Relaxed point defects in Ca2HfO4 (Pbam)

Each is one defect in a periodic cell, named by the atoms that it adds and removes. Nearby atoms may have rearranged, and its site needn't be the most stable one. Unless it was free, the lattice is the bulk crystal's, which may come from another functional.

Sn in place of one Hf atom (Ca24Hf11O48Sn, charge +2), loosely relaxed in r2SCAN:
84
Lattice="5.7093 0 9.7891 -5.7093 0 9.7891 5.7093 -9.8473 0" pbc="T T T"
O 4.927 -8.063 1.63
Hf 2.854 -4.935 1.63
O 0.671 -1.958 1.631
Sn -0.246 -0.163 1.629
Ca 2.492 -1.788 3.209
Ca 3.23 -8.055 3.267
O 4.14 -5.384 3.252
O 1.562 -4.493 3.261
O -1.312 -0.462 3.339
O 0.798 -1.801 4.815
O 4.96 -7.996 4.859
O 2.073 -6.836 4.905
Hf 2.85 -4.935 4.887
O 3.628 -3.044 4.879
Hf -0.217 -0.076 5.111
O 6.927 -9.401 6.508
Ca 0.368 -6.72 6.532
Ca 6.077 -6.72 6.516
O 4.13 -5.39 6.521
O 1.559 -4.48 6.512
Ca 5.307 -3.213 6.494
Ca 2.418 -1.821 6.484
Ca 3.194 -8.035 6.567
Ca -0.403 -3.212 6.554
O -1.402 -0.439 6.605
O 7.783 -6.835 8.144
O 3.648 -3.028 8.121
O 0.755 -1.887 8.126
Hf 5.736 -9.823 8.247
O 4.934 -7.941 8.159
O 2.05 -6.828 8.197
Hf 2.839 -4.915 8.15
O -2.081 -3.043 8.17
O 4.397 -0.462 9.71
O 7.026 -9.423 9.789
Ca 8.94 -8.056 9.781
Ca 3.324 -7.926 9.838
Ca 0.367 -6.66 9.81
Ca 6.116 -6.656 9.785
O -1.569 -5.383 9.796
O 4.122 -5.367 9.789
O 7.272 -4.492 9.788
O 1.568 -4.425 9.766
Ca 5.32 -3.184 9.765
Ca -0.392 -3.136 9.787
Ca -3.217 -1.789 9.841
Ca 2.444 -1.823 9.768
O -1.265 -0.438 9.797
O 1.699 -9.424 10.658
O 4.992 -7.924 11.418
O 7.796 -6.826 11.418
O 2.042 -6.72 11.419
Hf 2.837 -4.863 11.419
O -2.08 -3.034 11.419
O 3.641 -2.98 11.419
O 0.777 -1.897 11.419
Hf 0 -0.009 11.418
O 1.689 -9.422 12.205
O 7.025 -9.423 13.047
Ca 3.325 -7.926 13
Ca 0.367 -6.661 13.028
O 4.122 -5.368 13.048
O -1.264 -0.439 13.038
Ca 6.116 -6.657 13.053
O 1.568 -4.423 13.072
Ca 5.32 -3.187 13.073
Ca -0.392 -3.136 13.051
Ca 2.444 -1.823 13.069
Hf 5.736 -9.823 14.589
O 2.05 -6.827 14.641
O 4.934 -7.941 14.678
Hf 2.839 -4.914 14.687
O 3.648 -3.028 14.716
O 0.755 -1.887 14.712
O -1.402 -0.439 16.233
O 6.926 -9.402 16.33
Ca 3.194 -8.035 16.271
O 4.129 -5.39 16.317
O 1.559 -4.48 16.326
Ca 2.418 -1.821 16.353
Hf -0.218 -0.075 17.729
O 4.961 -7.996 17.979
Hf 2.85 -4.933 17.951
O 0.799 -1.799 18.023

Sn in place of one Hf atom (Ca24Hf11O48Sn, charge -2), relaxed in r2SCAN:
84
Lattice="5.7093 0 9.7891 -5.7093 0 9.7891 5.7093 -9.8473 0" pbc="T T T"
O 4.843 -7.727 1.631
Hf 2.853 -4.925 1.63
O 0.916 -2.187 1.631
Sn -0.046 -0.03 1.63
Ca 3.263 -8.105 3.284
O 4.153 -5.326 3.286
O 1.564 -4.546 3.293
Ca 2.455 -1.751 3.281
O 7.122 -9.429 3.546
O -1.47 -0.414 3.631
O 4.958 -7.913 4.949
O 2.098 -6.835 4.904
Hf 2.862 -4.93 4.897
O 3.623 -3.026 4.902
O 0.767 -1.928 4.941
Hf -0.002 0.001 4.942
Ca 3.24 -8.112 6.538
Ca 0.394 -6.7 6.507
Ca 6.104 -6.701 6.543
O 4.161 -5.353 6.534
O 1.561 -4.504 6.535
Ca -0.384 -3.149 6.538
Ca 5.326 -3.15 6.512
Ca 2.484 -1.748 6.544
O 7.018 -9.42 6.632
O -1.298 -0.439 6.644
O 2.089 -6.818 8.139
O 7.808 -6.835 8.147
O -2.086 -3.026 8.149
O 3.633 -3.048 8.14
O 4.936 -7.942 8.177
Hf 2.861 -4.931 8.153
O 0.781 -1.914 8.179
Hf 0.006 -0.003 8.19
O 4.24 -0.415 9.421
O 1.413 -9.428 9.507
O 6.991 -9.387 9.822
Ca 3.239 -8.074 9.778
Ca 8.973 -8.104 9.766
Ca 0.373 -6.704 9.781
Ca 6.114 -6.724 9.794
O 4.152 -5.368 9.793
O -1.555 -5.326 9.764
O 1.57 -4.493 9.793
O 7.272 -4.546 9.757
Ca 5.354 -3.17 9.78
Ca -0.395 -3.143 9.792
Ca -3.255 -1.751 9.77
Ca 2.474 -1.793 9.778
O -1.286 -0.458 9.818
O 4.922 -7.95 11.42
O 2.079 -6.83 11.42
O 7.77 -6.812 11.42
Hf 2.863 -4.931 11.42
O -2.039 -3.051 11.42
O 3.646 -3.028 11.42
O 0.788 -1.907 11.42
Hf 0.001 -0.005 11.418
O 6.989 -9.386 13.016
Ca 6.114 -6.724 13.046
O 4.152 -5.368 13.046
O 1.57 -4.493 13.046
Ca -0.395 -3.143 13.047
O -1.285 -0.458 13.02
Ca 3.237 -8.073 13.061
Ca 0.373 -6.703 13.059
Ca 5.354 -3.171 13.061
Ca 2.474 -1.792 13.062
Hf 0.006 -0.004 14.649
O 4.936 -7.943 14.662
O 2.089 -6.817 14.7
Hf 2.862 -4.93 14.687
O 3.633 -3.047 14.7
O 0.781 -1.914 14.661
O 7.015 -9.419 16.208
O -1.297 -0.439 16.198
Ca 3.239 -8.111 16.301
O 4.16 -5.353 16.306
O 1.561 -4.504 16.305
Ca 2.483 -1.748 16.296
O 4.959 -7.914 17.89
Hf 2.863 -4.931 17.944
O 0.767 -1.929 17.898
Hf 0 0 17.9

Sn in place of one Hf atom (Ca64Hf31O128Sn), relaxed in r2SCAN:
224
Lattice="11.4187 -9.8473 0 11.4187 9.8473 0 0 -9.8473 13.0522" pbc="T T T"
O 9.858 -5.371 0.004
O 15.564 -5.361 -0.001
O 7.274 -4.491 0.001
O 12.982 -4.49 -0.001
Ca 11.04 -3.152 0.001
Ca 5.328 -3.147 0
Ca 16.745 -3.149 0
Ca 8.185 -1.779 0
Ca 13.892 -1.777 0
Ca 19.597 -1.78 0.002
O 4.424 -0.437 0
O 10.127 -0.438 0.001
O 15.833 -0.437 -0.001
O 7.004 0.435 -0.001
O 12.71 0.437 0.001
O 18.413 0.435 0
Ca 3.24 1.779 0.002
Ca 8.945 1.776 0
Ca 14.652 1.778 0
Ca 6.091 3.148 0
Ca 17.509 3.145 0
Ca 11.798 3.151 0.001
O 9.855 4.489 -0.001
O 15.564 4.49 0.001
O 7.273 5.361 0
O 12.979 5.37 0.005
Sn 11.419 -9.848 1.63
O 10.64 -7.974 1.632
O 7.788 -6.828 1.631
O 13.491 -6.82 1.632
Hf 8.564 -4.928 1.631
Hf 14.272 -4.925 1.632
O 3.631 -3.021 1.632
O 9.348 -3.032 1.631
O 15.054 -3.028 1.631
O 0.779 -1.874 1.632
O 6.494 -1.898 1.632
O 12.201 -1.898 1.632
O 17.905 -1.897 1.632
Hf 5.714 0 1.632
Hf 11.418 -0.001 1.631
Hf 17.123 -0.001 1.632
O 4.931 1.896 1.632
O 10.636 1.896 1.631
O 16.343 1.897 1.631
O 7.782 3.027 1.632
O 13.489 3.031 1.632
Hf 8.565 4.923 1.632
Hf 14.273 4.927 1.632
O 9.346 6.819 1.632
O 10.115 -10.296 3.277
O 12.722 -9.4 3.278
Ca 8.941 -8.084 3.268
Ca 14.658 -8.069 3.261
Ca 6.09 -6.702 3.263
Ca 11.807 -6.713 3.267
Ca 17.51 -6.699 3.263
O 4.145 -5.357 3.262
O 9.858 -5.371 3.259
O 15.564 -5.362 3.263
O 7.274 -4.491 3.262
O 12.982 -4.49 3.264
O 18.692 -4.487 3.263
Ca 11.04 -3.152 3.262
Ca 5.328 -3.147 3.263
Ca 16.745 -3.15 3.263
Ca 2.478 -1.764 3.268
Ca 8.185 -1.779 3.263
Ca 13.892 -1.777 3.263
Ca 19.597 -1.78 3.261
O 4.424 -0.437 3.263
O 10.128 -0.438 3.262
O 15.833 -0.437 3.264
O 7.004 0.435 3.263
O 12.71 0.436 3.262
O 18.414 0.435 3.263
Ca 8.945 1.776 3.263
Ca 14.652 1.777 3.263
Ca 11.797 3.151 3.262
O 9.855 4.489 3.264
O 12.979 5.37 3.259
Ca 11.03 6.711 3.267
O 12.204 -11.744 4.899
Hf 11.418 -9.848 4.902
O 10.633 -7.952 4.899
O 16.347 -7.952 4.895
O 7.781 -6.824 4.894
O 13.491 -6.821 4.898
O 19.2 -6.821 4.895
Hf 2.852 -4.919 4.893
Hf 8.566 -4.93 4.893
Hf 14.273 -4.924 4.896
Hf 19.983 -4.924 4.895
O 3.638 -3.024 4.894
O 9.348 -3.033 4.892
O 15.056 -3.028 4.895
O 20.765 -3.028 4.898
O 6.494 -1.897 4.894
O 12.201 -1.897 4.893
O 17.908 -1.897 4.895
Hf 5.712 0 4.895
Hf 11.419 -0.001 4.892
Hf 17.125 -0.001 4.895
O 10.636 1.896 4.893
O 16.343 1.896 4.893
O 13.489 3.031 4.892
Ca 11.038 -12.995 6.528
Ca 8.182 -11.625 6.526
Ca 13.893 -11.624 6.529
O 10.127 -10.285 6.529
O 15.838 -10.284 6.525
O 6.999 -9.412 6.525
O 12.711 -9.411 6.529
Ca 8.944 -8.072 6.529
Ca 14.655 -8.071 6.526
Ca 6.089 -6.701 6.525
Ca 11.799 -6.701 6.529
Ca 17.509 -6.7 6.527
O 4.144 -5.359 6.523
O 9.855 -5.363 6.526
O 15.565 -5.361 6.527
O 21.273 -5.361 6.527
O 1.563 -4.487 6.526
O 7.274 -4.489 6.523
O 12.982 -4.488 6.527
O 18.691 -4.488 6.527
Ca 5.329 -3.148 6.525
Ca 11.038 -3.149 6.524
Ca 16.747 -3.148 6.527
Ca 8.184 -1.779 6.525
Ca 13.892 -1.778 6.525
O 10.128 -0.438 6.524
O 15.835 -0.437 6.527
O 7.002 0.436 6.527
O 12.71 0.436 6.524
Ca 8.945 1.776 6.525
Ca 14.653 1.777 6.525
Ca 11.799 3.147 6.524
O 9.347 -12.876 8.159
O 6.492 -11.744 8.158
O 12.201 -11.744 8.16
Hf 5.709 -9.848 8.158
Hf 11.418 -9.848 8.16
Hf 17.128 -9.848 8.158
O 4.926 -7.952 8.157
O 10.635 -7.952 8.16
O 16.345 -7.952 8.158
O 2.071 -6.821 8.156
O 7.781 -6.821 8.157
O 13.49 -6.82 8.159
O 19.199 -6.821 8.158
Hf 2.855 -4.924 8.156
Hf 8.563 -4.924 8.156
Hf 14.274 -4.924 8.159
Hf 19.982 -4.924 8.158
O 3.638 -3.028 8.157
O 9.347 -3.028 8.156
O 15.056 -3.028 8.158
O 6.492 -1.897 8.157
O 12.201 -1.897 8.156
Hf 11.419 -0.001 8.153
O 10.636 1.895 8.155
Ca 11.799 -16.548 9.787
O 9.855 -15.21 9.789
O 12.982 -14.335 9.788
Ca 11.038 -12.996 9.79
Ca 8.184 -11.626 9.79
Ca 13.892 -11.625 9.79
O 4.419 -10.284 9.79
O 10.127 -10.285 9.791
O 15.835 -10.285 9.788
O 7.002 -9.412 9.788
O 12.71 -9.411 9.791
O 18.418 -9.412 9.79
Ca 3.236 -8.071 9.789
Ca 8.945 -8.071 9.79
Ca 14.653 -8.07 9.79
Ca 20.363 -8.072 9.786
Ca 6.09 -6.7 9.788
Ca 11.799 -6.7 9.791
Ca 17.508 -6.701 9.79
O 4.146 -5.361 9.788
O 9.854 -5.361 9.788
O 15.563 -5.359 9.792
O 7.273 -4.488 9.788
O 12.982 -4.486 9.789
O 18.693 -4.49 9.792
Ca 5.328 -3.148 9.788
Ca 11.038 -3.148 9.787
Ca 16.748 -3.148 9.79
Ca 8.182 -1.777 9.789
Ca 13.893 -1.777 9.786
O 10.127 -0.438 9.787
O 12.71 0.436 9.787
O 13.491 -16.668 11.417
Hf 8.566 -14.777 11.422
Hf 14.274 -14.772 11.42
O 9.348 -12.88 11.423
O 15.056 -12.875 11.42
O 6.494 -11.745 11.421
O 12.201 -11.745 11.422
O 17.908 -11.745 11.42
Hf 5.712 -9.847 11.42
Hf 11.418 -9.848 11.422
Hf 17.125 -9.849 11.42
O 4.929 -7.951 11.419
O 10.636 -7.951 11.422
O 16.343 -7.951 11.421
O 22.052 -7.953 11.416
O 7.781 -6.821 11.42
O 13.489 -6.816 11.424
O 19.199 -6.825 11.421
Hf 8.564 -4.924 11.42
Hf 14.271 -4.919 11.422
O 9.346 -3.028 11.417
O 15.057 -3.024 11.421
O 12.204 -1.897 11.417
Hf 11.419 -0.001 11.415
Ca 11.807 -16.56 13.048
Ca 2.478 -11.612 13.048
O 21.533 -10.297 13.037
O 1.305 -9.4 13.037
Ca 20.36 -8.084 13.047
Ca 11.03 -3.136 13.048

Sn in place of one Hf atom (Ca64Hf31O128Sn, charge -1, atomic moments summing to 0.8 μB), relaxed in r2SCAN:
224
Lattice="11.4187 -9.8473 0 11.4187 9.8473 0 0 -9.8473 13.0522" pbc="T T T"
O 15.567 -5.359 -0.001
O 7.275 -4.49 0
O 12.986 -4.486 0
Ca 11.036 -3.153 0.001
Ca 5.327 -3.145 0.001
Ca 16.743 -3.149 0
Ca 8.187 -1.781 0
Ca 13.889 -1.779 0.003
O 4.44 -0.443 0.003
O 10.126 -0.438 0.008
O 12.711 0.437 0.008
O 18.396 0.443 0.003
Ca 8.948 1.778 0.003
Ca 14.65 1.781 0
Ca 6.093 3.148 0
Ca 17.51 3.145 0.001
Ca 11.802 3.152 0.002
O 9.851 4.485 0.001
O 15.562 4.489 0
O 7.27 5.359 0
Sn 11.418 -9.848 1.631
O 10.589 -7.863 1.632
O 7.77 -6.822 1.632
O 13.497 -6.826 1.631
Hf 8.573 -4.941 1.631
Hf 14.271 -4.929 1.631
O 3.649 -3.026 1.632
O 9.347 -3.035 1.631
O 15.054 -3.031 1.631
O 6.503 -1.897 1.632
O 12.199 -1.899 1.632
O 17.898 -1.896 1.632
Hf 5.719 -0.001 1.632
Hf 11.418 -0.001 1.632
Hf 17.118 0.001 1.632
O 4.938 1.895 1.631
O 10.638 1.898 1.632
O 16.333 1.897 1.632
O 7.783 3.03 1.632
O 13.489 3.034 1.632
Hf 8.566 4.928 1.632
Hf 14.264 4.941 1.632
O 9.341 6.826 1.632
O 12.25 7.862 1.631
Ca 8.95 -8.097 3.281
Ca 14.662 -8.068 3.271
Ca 6.091 -6.703 3.262
Ca 11.801 -6.714 3.274
Ca 17.512 -6.699 3.263
O 4.143 -5.358 3.263
O 9.86 -5.352 3.273
O 15.567 -5.359 3.263
O 7.275 -4.489 3.263
O 12.986 -4.486 3.263
O 18.688 -4.489 3.264
Ca 11.035 -3.153 3.261
Ca 5.327 -3.145 3.262
Ca 16.743 -3.149 3.263
Ca 2.468 -1.752 3.281
Ca 8.186 -1.782 3.263
Ca 13.889 -1.779 3.26
Ca 19.593 -1.78 3.272
O 4.44 -0.444 3.26
O 10.126 -0.438 3.255
O 15.824 -0.437 3.266
O 7.013 0.436 3.266
O 12.711 0.437 3.255
O 18.396 0.443 3.26
Ca 8.948 1.778 3.26
Ca 14.65 1.781 3.263
Ca 11.801 3.152 3.262
O 9.851 4.485 3.263
O 12.977 5.351 3.273
Ca 11.036 6.714 3.274
O 10.05 -10.287 3.434
O 12.783 -9.408 3.428
O 12.194 -11.759 4.928
Hf 11.418 -9.847 4.915
O 16.351 -7.953 4.896
O 10.644 -7.935 4.928
O 7.779 -6.822 4.899
O 13.5 -6.808 4.909
O 19.198 -6.826 4.893
Hf 2.854 -4.92 4.894
Hf 8.564 -4.928 4.893
Hf 14.274 -4.921 4.897
Hf 19.981 -4.927 4.897
O 3.639 -3.026 4.899
O 9.344 -3.028 4.895
O 15.058 -3.023 4.893
O 20.756 -3.04 4.91
O 6.498 -1.898 4.897
O 12.199 -1.901 4.885
O 17.904 -1.895 4.897
Hf 5.715 -0.002 4.893
Hf 11.418 -0.001 4.888
Hf 17.121 0.001 4.893
O 10.637 1.9 4.885
O 16.339 1.897 4.897
O 13.493 3.028 4.895
Ca 11.035 -12.996 6.538
Ca 8.189 -11.613 6.523
Ca 13.888 -11.617 6.538
O 15.843 -10.289 6.524
O 6.994 -9.407 6.524
Ca 8.95 -8.078 6.537
Ca 14.648 -8.082 6.523
Ca 6.09 -6.703 6.527
Ca 11.802 -6.699 6.539
Ca 17.508 -6.701 6.527
O 4.149 -5.358 6.528
O 9.854 -5.358 6.531
O 15.57 -5.353 6.527
O 21.27 -5.367 6.527
O 1.564 -4.49 6.531
O 7.269 -4.49 6.528
O 12.986 -4.481 6.528
O 18.686 -4.495 6.526
Ca 5.328 -3.145 6.526
Ca 11.035 -3.149 6.52
Ca 16.748 -3.147 6.526
Ca 8.185 -1.775 6.528
Ca 13.89 -1.776 6.519
O 10.122 -0.437 6.497
O 15.833 -0.436 6.53
O 7.004 0.436 6.53
O 12.715 0.436 6.497
Ca 8.947 1.775 6.519
Ca 14.652 1.775 6.528
Ca 11.802 3.148 6.52
O 10.12 -10.283 6.594
O 12.718 -9.412 6.594
O 12.2 -1.904 8.136
Hf 11.419 0 8.143
O 10.637 1.903 8.136
O 9.34 -12.878 8.161
O 12.2 -11.751 8.179
O 6.494 -11.743 8.155
Hf 5.709 -9.848 8.158
Hf 11.419 -9.847 8.172
Hf 17.128 -9.848 8.158
O 4.924 -7.952 8.161
O 16.343 -7.952 8.154
O 10.638 -7.944 8.179
O 2.078 -6.817 8.153
O 7.778 -6.823 8.159
O 13.497 -6.817 8.162
O 19.197 -6.823 8.156
Hf 2.858 -4.922 8.156
Hf 8.561 -4.926 8.156
Hf 14.276 -4.922 8.159
Hf 19.979 -4.926 8.159
O 3.64 -3.025 8.159
O 9.34 -3.031 8.153
O 15.059 -3.025 8.156
O 6.494 -1.896 8.161
O 10.119 -0.435 9.72
O 12.718 0.435 9.721
Ca 11.802 -16.547 9.777
O 9.855 -15.205 9.784
O 12.986 -14.328 9.788
Ca 11.035 -12.996 9.795
Ca 8.185 -11.623 9.788
Ca 13.89 -11.623 9.797
O 4.425 -10.289 9.791
O 10.122 -10.284 9.818
O 15.833 -10.284 9.785
O 7.004 -9.412 9.785
O 12.715 -9.411 9.818
O 18.412 -9.407 9.791
Ca 3.229 -8.082 9.791
Ca 8.947 -8.072 9.796
Ca 14.652 -8.073 9.788
Ca 20.368 -8.078 9.777
Ca 6.089 -6.701 9.789
Ca 11.802 -6.699 9.796
Ca 17.509 -6.703 9.789
O 4.151 -5.353 9.789
O 9.851 -5.367 9.788
O 15.568 -5.358 9.788
O 7.267 -4.495 9.789
O 12.983 -4.49 9.785
O 18.688 -4.49 9.787
Ca 5.33 -3.147 9.789
Ca 11.035 -3.149 9.776
Ca 16.747 -3.145 9.789
Ca 8.189 -1.766 9.792
Ca 13.887 -1.77 9.778
Hf 8.564 -14.775 11.421
Hf 14.274 -14.769 11.418
O 9.344 -12.876 11.42
O 15.058 -12.87 11.422
O 6.498 -11.745 11.419
O 12.2 -11.748 11.43
O 17.904 -11.743 11.419
Hf 5.716 -9.849 11.422
Hf 11.419 -9.848 11.427
Hf 17.122 -9.846 11.422
O 4.933 -7.953 11.418
O 16.339 -7.95 11.418
O 10.638 -7.948 11.43
O 22.062 -7.936 11.387
O 2.082 -6.808 11.406
O 7.779 -6.826 11.422
O 13.493 -6.819 11.42
O 19.198 -6.822 11.416
Hf 8.563 -4.927 11.418
Hf 14.273 -4.92 11.422
O 9.337 -3.041 11.406
O 15.058 -3.026 11.416
O 12.193 -1.912 11.387
Hf 11.418 0 11.4
O 21.468 -10.287 12.881
O 1.364 -9.407 12.887
Ca 11.801 -16.562 13.041
O 9.86 -15.199 13.042
Ca 2.469 -11.599 13.034
Ca 19.593 -11.628 13.044
O 15.824 -10.284 13.049
O 7.013 -9.412 13.049
Ca 3.243 -8.068 13.044
Ca 20.369 -8.097 13.034
O 12.977 -4.496 13.042
Ca 11.036 -3.134 13.041
